Relaxed structures: R-3c Al2O3(0001) on P3121 AlAsO4(0001)

4 cells of Al2O3(0001) on 4 of AlAsO4(0001), with [11-20] along [11-20]; the film is strained by +4.4% and +4.4% in the plane and −1.9% along its normal. The learned potential PET-MAD placed the film on the substrate, for up to three pairs of terminations. DFT then relaxed up to 6 Å on each side of the interface, with the rest of the substrate held and the rest of the film rigid, and the same atoms of each slab alone.

The interface (84 Al, 20 As and 176 O atoms), relaxed in r2SCAN+rVV10:
280
Lattice="9.917 0 0 -4.9585 8.5884 0 0 0 48" pbc="T T F"
O 3.494 8.471 6.588
O 1.293 5.022 6.868
O -2.058 8.518 6.862
O -1.445 3.901 6.986
O 5.782 4.18 7.031
Al 4.256 1.014 7.068
O 5.675 0.034 7.301
Al -2.66 5.194 7.37
As 0.023 4.566 7.733
As 7.442 0.261 7.768
O 3.868 2.511 7.946
O -3.512 6.684 8.075
As 4.735 3.927 8.358
As -2.834 8.201 8.384
O 7.306 1.677 8.632
O -1.172 5.628 8.559
O 3.72 5.197 8.722
O 1.161 0.906 8.772
O 0.611 3.686 9.091
O 2.937 7.861 9.156
O -1.623 8.152 9.53
O 5.757 3.74 9.64
Al 1.283 2.336 9.935
Al 3.776 6.564 9.93
Al 6.499 2.178 10.062
Al -1.051 6.541 10.061
O 2.931 2.506 10.595
O 0.546 6.844 10.602
O 5.448 6.797 10.584
O 7.91 2.769 10.816
O 5.39 1.583 11.328
O 0.441 1.688 11.337
O -2.026 5.998 11.404
O 2.933 5.977 11.364
As -1.114 1.929 11.924
As 3.845 1.929 11.924
As -3.593 6.223 11.924
As 1.366 6.223 11.924
O 3.237 0.441 12.417
O 8.195 0.441 12.417
O 0.758 4.735 12.417
O 5.716 4.735 12.417
O -1.241 2.978 13.238
O 3.717 2.978 13.238
O -3.72 7.272 13.238
O 1.238 7.272 13.238
Al 2.241 0 13.792
Al 7.199 0 13.792
Al -0.239 4.294 13.792
Al 4.72 4.294 13.792
O 1.238 1.317 14.346
O 6.197 1.317 14.346
O -1.241 5.611 14.346
O 3.717 5.611 14.346
O 0.758 3.853 15.167
O 5.716 3.853 15.167
O -1.722 8.147 15.167
O 3.237 8.147 15.167
As 1.366 2.365 15.66
As 6.324 2.365 15.66
As -1.114 6.66 15.66
As 3.845 6.66 15.66
O 2.958 2.583 16.153
O 7.917 2.583 16.153
O 0.479 6.877 16.153
O 5.437 6.877 16.153
O 0.521 1.73 16.974
O 5.48 1.73 16.974
O -1.958 6.025 16.974
O 3 6.025 16.974
Al -1.12 1.94 17.528
Al 3.838 1.94 17.528
Al -3.6 6.235 17.528
Al 1.359 6.235 17.528
O 3.199 0.414 18.081
O 8.158 0.414 18.081
O 0.72 4.708 18.081
O 5.679 4.708 18.081
O -1.236 3.024 18.903
O 3.722 3.024 18.903
O -3.716 7.318 18.903
O 1.243 7.318 18.903
As 7.168 0.018 19.38
As -0.21 4.246 19.403
As 4.689 4.312 19.38
As -2.689 8.54 19.403
O 1.246 1.167 19.918
O 6.203 1.289 19.903
O -1.234 5.461 19.917
O 3.723 5.584 19.903
O 0.808 3.783 20.659
O 5.655 3.932 20.694
O -1.671 8.077 20.659
O 3.176 8.226 20.694
Al 6.357 2.433 21.234
Al 3.877 6.727 21.234
Al 1.398 2.256 21.274
Al -1.082 6.55 21.274
O 3.072 2.152 21.746
O 8.003 2.756 21.749
O 0.593 6.446 21.746
O 5.524 7.051 21.749
O 0.439 1.789 22.673
O 5.555 1.962 22.709
O -2.04 6.083 22.673
O 3.075 6.256 22.709
As 3.952 1.759 23.12
As -1.092 2.299 23.135
As 1.472 6.054 23.12
As -3.571 6.593 23.135
O 3.834 0.204 23.74
O 1.354 4.499 23.74
O 8.061 1.266 24.197
O 5.582 5.56 24.197
O 3.379 2.781 24.309
O -0.974 3.567 24.289
O 0.9 7.075 24.309
O -3.453 7.861 24.289
Al 0.573 3.879 25.221
Al -1.906 8.172 25.221
Al 8.095 2.263 25.783
Al 5.616 6.557 25.783
Al 3.297 2.498 26.025
Al 0.818 6.793 26.025
O 2.438 0.898 26.34
O 0.014 2.441 26.348
O -0.041 5.192 26.34
O -2.466 6.735 26.348
O 2.152 3.828 26.44
O -0.327 8.123 26.44
O 7.325 3.741 26.494
O 4.846 8.035 26.494
O 7.348 0.855 26.59
O 4.935 2.389 26.573
O 4.869 5.149 26.59
O 2.455 6.683 26.573
Al 0.731 0.882 27.234
Al -1.748 5.176 27.234
Al 5.721 0.962 27.353
Al 3.242 5.256 27.353
Al 5.734 3.787 27.542
Al 3.255 8.081 27.542
Al 0.795 3.745 27.893
Al -1.684 8.039 27.893
O 4.17 0.891 28.622
O 9.2 0.93 28.55
O 1.54 2.2 28.56
O 6.447 2.236 28.641
O -0.919 3.893 28.576
O 3.933 3.884 28.573
O 1.691 5.186 28.622
O 6.721 5.225 28.55
O -0.939 6.494 28.56
O 3.967 6.531 28.641
O -3.398 8.187 28.576
O 1.454 8.178 28.573
Al 8.177 2.326 29.367
Al 3.26 2.351 29.417
Al 0.78 6.645 29.417
Al 5.698 6.62 29.367
Al 0.751 0.9 29.907
Al 5.732 0.915 29.928
Al -1.728 5.194 29.907
Al 3.253 5.21 29.928
O 2.487 1.031 30.713
O 7.445 1.031 30.713
O -0.209 2.34 30.714
O 4.75 2.34 30.714
O 2.485 3.644 30.713
O 7.444 3.644 30.713
O 0.008 5.325 30.713
O 4.966 5.325 30.713
O -2.688 6.634 30.714
O 2.27 6.634 30.714
O 0.006 7.938 30.713
O 4.965 7.938 30.713
Al 0.762 3.77 31.51
Al 5.72 3.77 31.51
Al -1.718 8.064 31.51
Al 3.241 8.064 31.51
Al 3.241 2.339 32.035
Al 8.199 2.339 32.035
Al 0.761 6.633 32.035
Al 5.72 6.633 32.035
O 3.994 0.783 32.831
O 8.953 0.783 32.831
O 1.517 2.463 32.832
O 6.476 2.463 32.832
O -0.748 3.769 32.833
O 4.21 3.769 32.833
O 1.515 5.077 32.831
O 6.474 5.077 32.831
O -0.962 6.758 32.832
O 3.997 6.758 32.832
O -3.227 8.063 32.833
O 1.731 8.063 32.833
Al 0.761 0.907 33.627
Al 5.72 0.907 33.627
Al -1.718 5.201 33.627
Al 3.24 5.201 33.627
Al 0.761 3.77 34.153
Al 5.72 3.77 34.153
Al -1.718 8.064 34.153
Al 3.24 8.064 34.153
O 2.27 0.909 34.95
O 7.229 0.909 34.95
O 0.006 2.212 34.949
O 4.965 2.212 34.949
O 2.487 3.894 34.949
O 7.445 3.894 34.949
O -0.209 5.203 34.95
O 4.75 5.203 34.95
O -2.473 6.507 34.949
O 2.485 6.507 34.949
O 0.008 8.188 34.949
O 4.966 8.188 34.949
Al 3.241 2.339 35.746
Al 8.199 2.339 35.746
Al 0.762 6.633 35.746
Al 5.72 6.633 35.746
Al 0.761 0.907 36.271
Al 5.72 0.907 36.271
Al -1.718 5.202 36.271
Al 3.241 5.202 36.271
O 3.997 1.032 37.068
O 8.955 1.032 37.068
O 1.731 2.337 37.068
O 6.69 2.337 37.068
O -0.964 3.646 37.066
O 3.994 3.646 37.066
O 1.517 5.326 37.068
O 6.476 5.326 37.068
O -0.748 6.632 37.068
O 4.21 6.632 37.068
O -3.443 7.94 37.066
O 1.515 7.94 37.066
Al 0.761 3.77 37.88
Al 5.72 3.77 37.88
Al -1.718 8.064 37.88
Al 3.24 8.064 37.88
Al 3.24 2.339 38.353
Al 8.199 2.339 38.353
Al 0.761 6.633 38.353
Al 5.72 6.633 38.353
O 2.487 0.812 39.214
O 7.445 0.812 39.214
O -0.019 2.449 39.213
O 4.94 2.449 39.213
O 2.296 3.755 39.213
O 7.254 3.755 39.213
O 0.007 5.106 39.214
O 4.966 5.106 39.214
O -2.498 6.743 39.213
O 2.46 6.743 39.213
O -0.184 8.05 39.213
O 4.775 8.05 39.213
Al 0.761 0.907 40.207
Al 5.719 0.907 40.207
Al -1.718 5.201 40.207
Al 3.24 5.201 40.207
Al 0.761 3.77 40.491
Al 5.719 3.77 40.491
Al -1.719 8.065 40.491
Al 3.24 8.065 40.491
O 4.135 0.869 41.298
O 9.094 0.869 41.298
O 1.52 2.297 41.298
O 6.479 2.297 41.298
O -0.895 3.848 41.298
O 4.064 3.848 41.298
O 1.656 5.163 41.298
O 6.614 5.163 41.298
O -0.959 6.591 41.298
O 4 6.591 41.298
O -3.374 8.142 41.298
O 1.584 8.142 41.298
Al 3.24 2.337 41.399
Al 8.198 2.337 41.399
Al 0.761 6.632 41.399
Al 5.719 6.632 41.399

The strained slab of R-3c Al2O3(0001) alone (64 Al and 96 O atoms), relaxed in r2SCAN+rVV10:
160
Lattice="9.917 0 0 -4.9585 8.5884 0 0 0 28.8" pbc="T T F"
O 2.425 0.836 6.995
O 7.384 0.836 6.995
Al 3.25 2.345 6.96
Al 8.208 2.345 6.96
O 0.01 2.385 6.995
O 4.969 2.385 6.995
O 2.355 3.813 6.995
O 7.313 3.813 6.995
O -0.054 5.13 6.995
O 4.905 5.13 6.995
Al 0.77 6.639 6.96
Al 5.729 6.639 6.96
O -2.469 6.68 6.995
O 2.489 6.68 6.995
O -0.125 8.107 6.995
O 4.834 8.107 6.995
Al 0.77 0.913 7.789
Al 5.729 0.913 7.789
Al -1.709 5.208 7.789
Al 3.25 5.207 7.788
Al 0.77 3.776 8.069
Al 5.729 3.776 8.069
Al -1.709 8.07 8.069
Al 3.249 8.07 8.069
O 4.195 0.93 9.078
O 9.154 0.93 9.078
O 1.552 2.233 9.078
O 6.511 2.233 9.078
O -0.957 3.871 9.078
O 4.002 3.871 9.078
O 1.716 5.225 9.078
O 6.675 5.225 9.078
O -0.927 6.527 9.078
O 4.031 6.527 9.078
O -3.436 8.165 9.078
O 1.523 8.165 9.078
Al 3.25 2.345 9.947
Al 8.208 2.345 9.947
Al 0.77 6.639 9.947
Al 5.729 6.639 9.947
Al 0.771 0.914 10.404
Al 5.729 0.914 10.404
Al -1.709 5.208 10.404
Al 3.25 5.208 10.403
O 2.496 1.037 11.225
O 7.455 1.037 11.225
O -0.2 2.346 11.226
O 4.759 2.346 11.226
O 2.495 3.65 11.225
O 7.453 3.65 11.225
O 0.017 5.332 11.225
O 4.975 5.332 11.225
O -2.679 6.641 11.226
O 2.28 6.641 11.226
O 0.015 7.945 11.225
O 4.974 7.945 11.225
Al 0.771 3.777 12.022
Al 5.729 3.777 12.022
Al -1.708 8.071 12.022
Al 3.25 8.071 12.022
Al 3.25 2.345 12.547
Al 8.209 2.345 12.547
Al 0.771 6.64 12.547
Al 5.729 6.64 12.547
O 4.004 0.789 13.342
O 8.962 0.789 13.342
O 1.526 2.47 13.344
O 6.485 2.47 13.344
O -0.739 3.775 13.344
O 4.22 3.775 13.344
O 1.524 5.083 13.342
O 6.483 5.083 13.342
O -0.953 6.764 13.344
O 4.006 6.764 13.344
O -3.218 8.07 13.344
O 1.74 8.07 13.344
Al 0.77 0.914 14.139
Al 5.729 0.914 14.139
Al -1.709 5.208 14.139
Al 3.25 5.208 14.139
Al 0.77 3.776 14.665
Al 5.729 3.776 14.665
Al -1.709 8.071 14.665
Al 3.25 8.071 14.665
O 2.28 0.915 15.461
O 7.238 0.915 15.461
O 0.015 2.219 15.461
O 4.974 2.219 15.461
O 2.496 3.9 15.461
O 7.455 3.9 15.461
O -0.2 5.209 15.461
O 4.759 5.209 15.461
O -2.464 6.513 15.461
O 2.495 6.513 15.461
O 0.017 8.194 15.461
O 4.975 8.194 15.461
Al 3.25 2.345 16.257
Al 8.209 2.345 16.257
Al 0.771 6.64 16.257
Al 5.729 6.64 16.257
Al 0.771 0.914 16.783
Al 5.729 0.914 16.783
Al -1.709 5.208 16.783
Al 3.25 5.208 16.783
O 4.006 1.038 17.579
O 8.964 1.038 17.579
O 1.741 2.344 17.58
O 6.699 2.344 17.58
O -0.955 3.652 17.578
O 4.003 3.652 17.578
O 1.526 5.333 17.579
O 6.485 5.333 17.579
O -0.739 6.638 17.58
O 4.22 6.638 17.58
O -3.434 7.946 17.578
O 1.524 7.946 17.578
Al 0.77 3.776 18.391
Al 5.729 3.776 18.391
Al -1.709 8.07 18.391
Al 3.25 8.07 18.391
Al 3.25 2.345 18.864
Al 8.208 2.345 18.864
Al 0.77 6.64 18.864
Al 5.729 6.64 18.864
O 2.496 0.819 19.725
O 7.454 0.819 19.725
O -0.01 2.456 19.725
O 4.949 2.456 19.725
O 2.305 3.762 19.725
O 7.263 3.762 19.725
O 0.016 5.113 19.725
O 4.975 5.113 19.725
O -2.489 6.75 19.725
O 2.47 6.75 19.725
O -0.175 8.056 19.725
O 4.784 8.056 19.725
Al 0.77 0.914 20.719
Al 5.729 0.914 20.719
Al -1.709 5.208 20.719
Al 3.249 5.208 20.719
Al 0.77 3.777 21.003
Al 5.728 3.777 21.003
Al -1.709 8.071 21.003
Al 3.249 8.071 21.003
O 4.144 0.876 21.81
O 9.103 0.876 21.81
O 1.53 2.304 21.81
O 6.488 2.304 21.81
O -0.886 3.854 21.81
O 4.073 3.854 21.81
O 1.665 5.17 21.81
O 6.624 5.17 21.81
O -0.95 6.598 21.81
O 4.009 6.598 21.81
O -3.365 8.148 21.81
O 1.593 8.148 21.81
Al 3.249 2.344 21.911
Al 8.208 2.344 21.911
Al 0.77 6.638 21.911
Al 5.728 6.638 21.911
